Relaxed crystal structures

Ca6MgPd2 (Immm), relaxed in r2SCAN:
{"group": "Immm", "cell": {"a": 9.858, "b": 9.984, "c": 11.175}, "sites": [["Ca", "8l", 0, 0.1998, 0.2436], ["Ca", "8m", 0.3217, 0, 0.3397], ["Ca", "8n", 0.2951, 0.1789, 0], ["Mg", "2a", 0, 0, 0], ["Mg", "2c", 0.5, 0.5, 0], ["Pd", "4g", 0, 0.2894, 0], ["Pd", "4j", 0.5, 0, 0.1292]]}

MgPdO3 (R-3), relaxed in r2SCAN:
{"group": "R-3", "cell": {"a": 5.132, "c": 13.808}, "sites": [["Mg", "6c", 0, 0, 0.359], ["Pd", "6c", 0, 0, 0.1583], ["O", "18f", 0.3085, 0.0108, 0.2482]]}

MgPdCl4 (P-1), relaxed in r2SCAN:
{"group": "P-1", "cell": {"a": 3.762, "b": 6.367, "c": 6.07, "alpha": 96.16, "beta": 86.63, "gamma": 99.83}, "sites": [["Mg", "1a", 0, 0, 0], ["Pd", "1e", 0.5, 0.5, 0], ["Cl", "2i", 0.5494, 0.1748, 0.7925], ["Cl", "2i", 0.1358, 0.3135, 0.2602]]}

MgPdF6 (P312), relaxed in r2SCAN:
{"group": "P312", "cell": {"a": 4.805, "c": 4.592}, "sites": [["Pd", "1a", 0, 0, 0], ["Mg", "1d", "1/3", "2/3", 0.5], ["F", "6l", 0.3214, 0.3244, 0.245]]}

Mg2PdO4 (Cmmm), relaxed in r2SCAN:
{"group": "Cmmm", "cell": {"a": 5.94, "b": 8.472, "c": 2.998}, "sites": [["Pd", "2a", 0, 0, 0], ["Mg", "4f", 0.25, 0.25, 0.5], ["O", "4h", 0.223, 0, 0.5], ["O", "4i", 0, 0.2368, 0]]}

Mg2PdH4 (C2/c), relaxed in r2SCAN:
{"group": "C2/c", "cell": {"a": 15.119, "b": 6.537, "c": 6.745, "beta": 114.2}, "sites": [["Mg", "8f", 0.266, 0.4938, 0.0792], ["Mg", "4e", 0, 0.0396, 0.25], ["Mg", "4e", 0, 0.5331, 0.25], ["Pd", "8f", 0.1223, 0.2264, 0.0715], ["H", "8f", 0.2222, 0.2932, 0.3076], ["H", "8f", 0.138, 0.3654, 0.8755], ["H", "8f", 0.0134, 0.3005, 0.0762], ["H", "8f", 0.1229, 0.9713, 0.0515]]}

Mg2PdH4 (Pnma), no spin, relaxed in r2SCAN:
{"group": "Pbnm", "cell": {"a": 4.625, "b": 10.167, "c": 6.067}, "sites": [["Mg", "4a", 0, 0, 0], ["Mg", "4c", 0.9885, 0.2865, 0.25], ["Pd", "4c", 0.4323, 0.1031, 0.25], ["H", "4c", 0.8009, 0.0968, 0.25], ["H", "4c", 0.2681, 0.4364, 0.25], ["H", "8d", 0.247, 0.1674, 0.0173]]}

MgPdF6 (R-3), relaxed in LDA:
{"group": "R-3", "cell": {"a": 4.817, "c": 13.373}, "sites": [["Pd", "3a", 0, 0, 0], ["Mg", "3b", 0, 0, 0.5], ["F", "18f", 0.3147, 0.3244, 0.0825]]}

MgPdF6 (P-31c), relaxed in r2SCAN:
{"group": "P-31c", "cell": {"a": 4.857, "c": 9.157}, "sites": [["Pd", "2b", 0, 0, 0], ["Mg", "2c", "1/3", "2/3", 0.25], ["F", "12i", 0.3141, 0.3266, 0.1219]]}

MgPdF6 (Pn-3), relaxed in LDA:
{"group": "Pn-3", "origin": 2, "cell": {"a": 7.29}, "sites": [["Pd", "4b", 0, 0, 0], ["Mg", "4c", 0.5, 0.5, 0.5], ["F", "24h", 0.2454, 0.0646, 0.9461]]}

MgPdS2 (C2/m), relaxed in LDA:
{"group": "C2/m", "cell": {"a": 7.191, "b": 3.475, "c": 6.129, "beta": 113.45}, "sites": [["Pd", "2a", 0, 0, 0], ["Mg", "2c", 0, 0, 0.5], ["S", "4i", 0.624, 0, 0.2695]]}

MgPdI4 (P-1), relaxed in LDA:
{"group": "P-1", "cell": {"a": 4.183, "b": 6.928, "c": 6.576, "alpha": 93.71, "beta": 84.14, "gamma": 94.48}, "sites": [["Mg", "1a", 0, 0, 0], ["Pd", "1e", 0.5, 0.5, 0], ["I", "2i", 0.5448, 0.183, 0.7665], ["I", "2i", 0.0831, 0.3266, 0.2604]]}

MgPdO3 (R3c), relaxed in r2SCAN:
{"group": "R3c", "cell": {"a": 5.116, "c": 13.665}, "sites": [["Mg", "6a", 0, 0, 0.287], ["Pd", "6a", 0, 0, -0.0107], ["O", "18b", 0.0367, 0.363, 0.059]]}
